Relaxed structures from a DFT study of OH adsorbed on Mo(110) precovered with 6.2 Br per nm²

They can include metastable forms and reference structures, such as a clean host or a free molecule. Learned potentials proposed many of the starting structures, and made any amorphous part.

A slab (Br7HMo64O), relaxed in rev-vdW-DF2 with the first 32 atoms held:
73
Lattice="10.9074 0 0 -3.6358 10.2836 0 0 0 22.5" pbc="T T F"
Mo 0 0 6
Mo 2.727 0 6
Mo 5.454 0 6
Mo 8.181 0 6
Mo -0.909 2.571 6
Mo 1.818 2.571 6
Mo 4.545 2.571 6
Mo 7.272 2.571 6
Mo -1.818 5.142 6
Mo 0.909 5.142 6
Mo 3.636 5.142 6
Mo 6.363 5.142 6
Mo -2.727 7.713 6
Mo 0 7.713 6
Mo 2.727 7.713 6
Mo 5.454 7.713 6
Mo 0.909 1.285 8.226
Mo 3.636 1.285 8.226
Mo 6.363 1.285 8.226
Mo 9.089 1.285 8.226
Mo 0 3.856 8.226
Mo 2.727 3.856 8.226
Mo 5.454 3.856 8.226
Mo 8.181 3.856 8.226
Mo -0.909 6.427 8.226
Mo 1.818 6.427 8.226
Mo 4.545 6.427 8.226
Mo 7.272 6.427 8.226
Mo -1.818 8.998 8.226
Mo 0.909 8.998 8.226
Mo 3.636 8.998 8.226
Mo 6.363 8.998 8.226
Mo 8.16 0.015 10.443
Mo 6.38 5.123 10.433
Mo 0.893 5.153 10.44
Mo -0.886 10.274 10.433
Mo -0.9 2.563 10.465
Mo 1.815 2.571 10.485
Mo 4.535 2.578 10.462
Mo 7.274 2.568 10.469
Mo 3.635 5.144 10.485
Mo 9.089 5.135 10.463
Mo 0.006 7.716 10.463
Mo 2.737 7.707 10.465
Mo 5.457 7.717 10.486
Mo 8.175 7.717 10.454
Mo 1.822 10.282 10.469
Mo 7.268 10.279 10.486
Mo 6.332 1.308 12.545
Mo 8.202 3.85 12.549
Mo -0.9 6.421 12.519
Mo 0.922 8.981 12.548
Mo 0.979 1.225 12.557
Mo 2.66 3.904 12.557
Mo 4.625 6.381 12.558
Mo 6.3 9.043 12.568
Mo 3.637 1.267 12.733
Mo 9.095 1.262 12.748
Mo 0.002 3.854 12.749
Mo 5.472 3.862 12.733
Mo 1.821 6.426 12.749
Mo 7.26 6.423 12.733
Mo -1.818 9.011 12.734
Mo 3.66 9.001 12.748
O 7.544 8.163 14.075
Br 7.374 0.571 14.809
Br -0.126 2.015 14.786
Br 3.79 3.105 14.768
Br 7.178 4.694 14.826
Br 0.123 5.698 14.811
Br 3.511 7.159 14.786
Br -0.216 9.664 14.825
H 7.478 8.208 15.047

A slab (Br7HMo64O), relaxed in rev-vdW-DF2 with the first 32 atoms held:
73
Lattice="10.9074 0 0 -3.6358 10.2836 0 0 0 22.5" pbc="T T F"
Mo 0 0 6
Mo 2.727 0 6
Mo 5.454 0 6
Mo 8.181 0 6
Mo -0.909 2.571 6
Mo 1.818 2.571 6
Mo 4.545 2.571 6
Mo 7.272 2.571 6
Mo -1.818 5.142 6
Mo 0.909 5.142 6
Mo 3.636 5.142 6
Mo 6.363 5.142 6
Mo -2.727 7.713 6
Mo 0 7.713 6
Mo 2.727 7.713 6
Mo 5.454 7.713 6
Mo 0.909 1.285 8.226
Mo 3.636 1.285 8.226
Mo 6.363 1.285 8.226
Mo 9.089 1.285 8.226
Mo 0 3.856 8.226
Mo 2.727 3.856 8.226
Mo 5.454 3.856 8.226
Mo 8.181 3.856 8.226
Mo -0.909 6.427 8.226
Mo 1.818 6.427 8.226
Mo 4.545 6.427 8.226
Mo 7.272 6.427 8.226
Mo -1.818 8.998 8.226
Mo 0.909 8.998 8.226
Mo 3.636 8.998 8.226
Mo 6.363 8.998 8.226
Mo 8.163 0.009 10.446
Mo 6.387 5.124 10.43
Mo 8.177 7.713 10.449
Mo 5.454 -0.001 10.47
Mo 10.903 0 10.477
Mo -0.903 2.567 10.466
Mo 1.809 2.57 10.479
Mo 4.528 2.586 10.455
Mo 7.276 2.586 10.489
Mo -1.797 5.134 10.455
Mo 3.639 5.139 10.477
Mo 0.899 5.153 10.455
Mo 0.003 7.713 10.473
Mo 2.739 7.705 10.451
Mo 5.437 7.721 10.467
Mo -0.897 10.274 10.451
Mo 6.304 1.291 12.527
Mo 2.68 3.879 12.541
Mo 4.64 6.35 12.548
Mo 0.945 8.958 12.549
Mo 0.956 1.238 12.565
Mo 8.17 3.864 12.619
Mo -0.93 6.434 12.561
Mo 7.323 6.483 12.595
Mo 6.311 9.046 12.568
Mo 3.629 1.301 12.743
Mo 9.087 1.268 12.74
Mo -0.048 3.856 12.741
Mo 1.818 6.436 12.737
Mo -1.815 9.003 12.736
Mo 3.641 8.995 12.739
Mo 5.476 3.886 12.794
O 6.974 3.84 14.352
Br 7.38 0.542 14.774
Br -0.147 2.019 14.786
Br 3.784 3.159 14.8
Br 0.155 5.689 14.806
Br 3.528 7.154 14.761
Br 7.405 8.083 14.772
Br -0.16 9.748 14.779
H 6.935 4.628 14.928

A slab (Br7HMo64O), relaxed in rev-vdW-DF2 with the first 32 atoms held:
73
Lattice="10.9074 0 0 -3.6358 10.2836 0 0 0 22.5" pbc="T T F"
Mo 0 0 6
Mo 2.727 0 6
Mo 5.454 0 6
Mo 8.181 0 6
Mo -0.909 2.571 6
Mo 1.818 2.571 6
Mo 4.545 2.571 6
Mo 7.272 2.571 6
Mo -1.818 5.142 6
Mo 0.909 5.142 6
Mo 3.636 5.142 6
Mo 6.363 5.142 6
Mo -2.727 7.713 6
Mo 0 7.713 6
Mo 2.727 7.713 6
Mo 5.454 7.713 6
Mo 0.909 1.285 8.226
Mo 3.636 1.285 8.226
Mo 6.363 1.285 8.226
Mo 9.089 1.285 8.226
Mo 0 3.856 8.226
Mo 2.727 3.856 8.226
Mo 5.454 3.856 8.226
Mo 8.181 3.856 8.226
Mo -0.909 6.427 8.226
Mo 1.818 6.427 8.226
Mo 4.545 6.427 8.226
Mo 7.272 6.427 8.226
Mo -1.818 8.998 8.226
Mo 0.909 8.998 8.226
Mo 3.636 8.998 8.226
Mo 6.363 8.998 8.226
Mo 0 0.007 10.432
Mo 1.831 2.566 10.412
Mo 4.55 2.559 10.45
Mo 6.365 5.16 10.437
Mo -0.019 7.723 10.446
Mo -0.912 10.27 10.438
Mo 5.447 0.001 10.476
Mo 8.16 0.019 10.507
Mo 7.268 2.572 10.488
Mo 9.985 2.578 10.496
Mo -1.82 5.145 10.453
Mo 0.906 5.141 10.485
Mo 3.627 5.137 10.474
Mo -2.725 7.71 10.469
Mo 2.724 7.712 10.468
Mo 5.465 7.708 10.454
Mo 3.57 1.339 12.542
Mo 5.441 3.865 12.528
Mo -1.839 9.029 12.537
Mo 0.903 1.279 12.635
Mo 9.114 1.256 12.612
Mo 0.108 3.806 12.575
Mo 7.296 6.377 12.575
Mo 1.761 6.491 12.566
Mo 3.672 8.94 12.566
Mo 2.718 3.884 12.72
Mo 8.136 3.954 12.696
Mo -0.912 6.432 12.721
Mo 4.529 6.434 12.731
Mo 0.92 8.992 12.711
Mo 6.34 9.017 12.698
Mo 6.245 1.241 12.84
O 7.829 2.204 14.006
Br 4.632 2.53 14.725
Br 10.486 0.536 14.83
Br -1.062 4.608 14.784
Br 2.804 5.665 14.799
Br 6.194 7.191 14.779
Br -0.795 8.269 14.785
Br 2.632 9.635 14.841
H 7.998 2.139 14.968

A slab (Br7HMo64O), relaxed in rev-vdW-DF2 with the first 32 atoms held:
73
Lattice="10.9074 0 0 -3.6358 10.2836 0 0 0 22.5" pbc="T T F"
Mo 0 0 6
Mo 2.727 0 6
Mo 5.454 0 6
Mo 8.181 0 6
Mo -0.909 2.571 6
Mo 1.818 2.571 6
Mo 4.545 2.571 6
Mo 7.272 2.571 6
Mo -1.818 5.142 6
Mo 0.909 5.142 6
Mo 3.636 5.142 6
Mo 6.363 5.142 6
Mo -2.727 7.713 6
Mo 0 7.713 6
Mo 2.727 7.713 6
Mo 5.454 7.713 6
Mo 0.909 1.285 8.226
Mo 3.636 1.285 8.226
Mo 6.363 1.285 8.226
Mo 9.089 1.285 8.226
Mo 0 3.856 8.226
Mo 2.727 3.856 8.226
Mo 5.454 3.856 8.226
Mo 8.181 3.856 8.226
Mo -0.909 6.427 8.226
Mo 1.818 6.427 8.226
Mo 4.545 6.427 8.226
Mo 7.272 6.427 8.226
Mo -1.818 8.998 8.226
Mo 0.909 8.998 8.226
Mo 3.636 8.998 8.226
Mo 6.363 8.998 8.226
Mo 7.248 2.588 10.433
Mo -0.012 7.723 10.449
Mo 5.469 7.703 10.444
Mo 2.722 0 10.473
Mo 5.46 0.003 10.454
Mo 10.893 0.004 10.456
Mo 1.828 2.561 10.458
Mo 4.523 2.576 10.452
Mo 9.996 2.574 10.475
Mo -1.804 5.127 10.457
Mo 0.917 5.141 10.479
Mo 3.63 5.148 10.466
Mo 6.358 5.128 10.483
Mo -2.725 7.713 10.466
Mo 2.731 7.713 10.479
Mo 4.558 10.277 10.467
Mo 8.999 1.359 12.546
Mo 0.038 3.835 12.54
Mo 7.322 6.432 12.52
Mo -1.853 9.039 12.546
Mo 6.313 1.238 12.612
Mo 3.662 1.275 12.557
Mo 5.441 3.855 12.608
Mo 1.767 6.473 12.565
Mo 3.691 8.949 12.566
Mo 0.911 1.279 12.742
Mo 2.776 3.86 12.748
Mo -0.895 6.416 12.738
Mo 4.546 6.444 12.745
Mo 0.903 8.994 12.74
Mo 6.356 9.003 12.727
Mo 8.145 3.816 12.793
O 6.668 3.743 14.33
Br 10.105 0.546 14.76
Br 2.572 2.025 14.8
Br -1.073 4.563 14.799
Br 2.852 5.7 14.794
Br 6.263 7.127 14.821
Br -0.756 8.252 14.78
Br 2.59 9.897 14.763
H 6.614 4.499 14.949

A slab (Br7HMo64O), relaxed in rev-vdW-DF2 with the first 32 atoms held:
73
Lattice="10.9074 0 0 -3.6358 10.2836 0 0 0 22.5" pbc="T T F"
Mo 0 0 6
Mo 2.727 0 6
Mo 5.454 0 6
Mo 8.181 0 6
Mo -0.909 2.571 6
Mo 1.818 2.571 6
Mo 4.545 2.571 6
Mo 7.272 2.571 6
Mo -1.818 5.142 6
Mo 0.909 5.142 6
Mo 3.636 5.142 6
Mo 6.363 5.142 6
Mo -2.727 7.713 6
Mo 0 7.713 6
Mo 2.727 7.713 6
Mo 5.454 7.713 6
Mo 0.909 1.285 8.226
Mo 3.636 1.285 8.226
Mo 6.363 1.285 8.226
Mo 9.089 1.285 8.226
Mo 0 3.856 8.226
Mo 2.727 3.856 8.226
Mo 5.454 3.856 8.226
Mo 8.181 3.856 8.226
Mo -0.909 6.427 8.226
Mo 1.818 6.427 8.226
Mo 4.545 6.427 8.226
Mo 7.272 6.427 8.226
Mo -1.818 8.998 8.226
Mo 0.909 8.998 8.226
Mo 3.636 8.998 8.226
Mo 6.363 8.998 8.226
Mo 8.163 0.009 10.446
Mo 6.387 5.123 10.43
Mo 8.178 7.713 10.449
Mo 5.455 0 10.469
Mo 10.903 0 10.478
Mo -0.903 2.567 10.467
Mo 1.809 2.57 10.48
Mo 4.529 2.585 10.456
Mo 7.276 2.587 10.488
Mo -1.797 5.134 10.455
Mo 3.639 5.139 10.478
Mo 0.898 5.154 10.454
Mo 0.004 7.714 10.472
Mo 2.739 7.705 10.452
Mo 5.437 7.721 10.467
Mo -0.896 10.274 10.451
Mo 6.307 1.29 12.526
Mo 2.678 3.88 12.543
Mo 4.641 6.349 12.549
Mo 0.944 8.96 12.547
Mo 0.956 1.237 12.566
Mo 8.167 3.867 12.618
Mo -0.928 6.434 12.56
Mo 7.321 6.484 12.594
Mo 6.309 9.047 12.568
Mo 3.63 1.303 12.742
Mo 9.086 1.269 12.739
Mo -0.048 3.857 12.741
Mo 1.816 6.435 12.738
Mo -1.815 9.004 12.736
Mo 3.643 8.995 12.738
Mo 5.475 3.885 12.794
O 6.972 3.838 14.353
Br 7.381 0.541 14.776
Br -0.152 2.025 14.783
Br 3.783 3.16 14.8
Br 0.155 5.692 14.806
Br 3.529 7.154 14.761
Br 7.405 8.082 14.771
Br -0.16 9.749 14.778
H 6.933 4.625 14.932

A slab (Br7Mo64), relaxed in rev-vdW-DF2 with the first 32 atoms held:
71
Lattice="10.9074 0 0 -3.6358 10.2836 0 0 0 22.5" pbc="T T F"
Mo 0 0 6
Mo 2.727 0 6
Mo 5.454 0 6
Mo 8.181 0 6
Mo -0.909 2.571 6
Mo 1.818 2.571 6
Mo 4.545 2.571 6
Mo 7.272 2.571 6
Mo -1.818 5.142 6
Mo 0.909 5.142 6
Mo 3.636 5.142 6
Mo 6.363 5.142 6
Mo -2.727 7.713 6
Mo 0 7.713 6
Mo 2.727 7.713 6
Mo 5.454 7.713 6
Mo 0.909 1.285 8.226
Mo 3.636 1.285 8.226
Mo 6.363 1.285 8.226
Mo 9.089 1.285 8.226
Mo 0 3.856 8.226
Mo 2.727 3.856 8.226
Mo 5.454 3.856 8.226
Mo 8.181 3.856 8.226
Mo -0.909 6.427 8.226
Mo 1.818 6.427 8.226
Mo 4.545 6.427 8.226
Mo 7.272 6.427 8.226
Mo -1.818 8.998 8.226
Mo 0.909 8.998 8.226
Mo 3.636 8.998 8.226
Mo 6.363 8.998 8.226
Mo 8.167 7.723 10.409
Mo 5.457 -0.001 10.482
Mo 8.167 0.01 10.471
Mo -0.893 2.561 10.452
Mo 1.816 2.569 10.474
Mo 4.529 2.582 10.451
Mo 7.273 2.569 10.482
Mo -1.809 5.135 10.48
Mo 3.637 5.145 10.474
Mo 6.374 5.142 10.451
Mo 0.897 5.15 10.454
Mo 0.009 7.706 10.48
Mo 2.742 7.701 10.452
Mo 5.45 7.728 10.471
Mo -0.905 10.273 10.451
Mo 7.256 10.282 10.471
Mo 2.684 3.887 12.546
Mo -0.999 6.491 12.541
Mo 0.932 1.25 12.562
Mo 6.304 1.327 12.571
Mo 8.229 3.805 12.571
Mo 4.586 6.417 12.562
Mo 6.435 8.947 12.562
Mo 0.974 8.97 12.571
Mo 3.632 1.276 12.738
Mo 9.084 1.29 12.743
Mo -0.004 3.851 12.738
Mo 5.462 3.864 12.738
Mo 1.822 6.433 12.738
Mo 7.233 6.423 12.66
Mo -1.827 9.036 12.66
Mo 3.63 9.003 12.742
Br 7.416 0.541 14.784
Br -0.127 2.026 14.802
Br 3.805 3.094 14.768
Br 7.141 4.771 14.773
Br 0.124 5.697 14.752
Br 3.501 7.157 14.803
Br -0.3 9.673 14.773
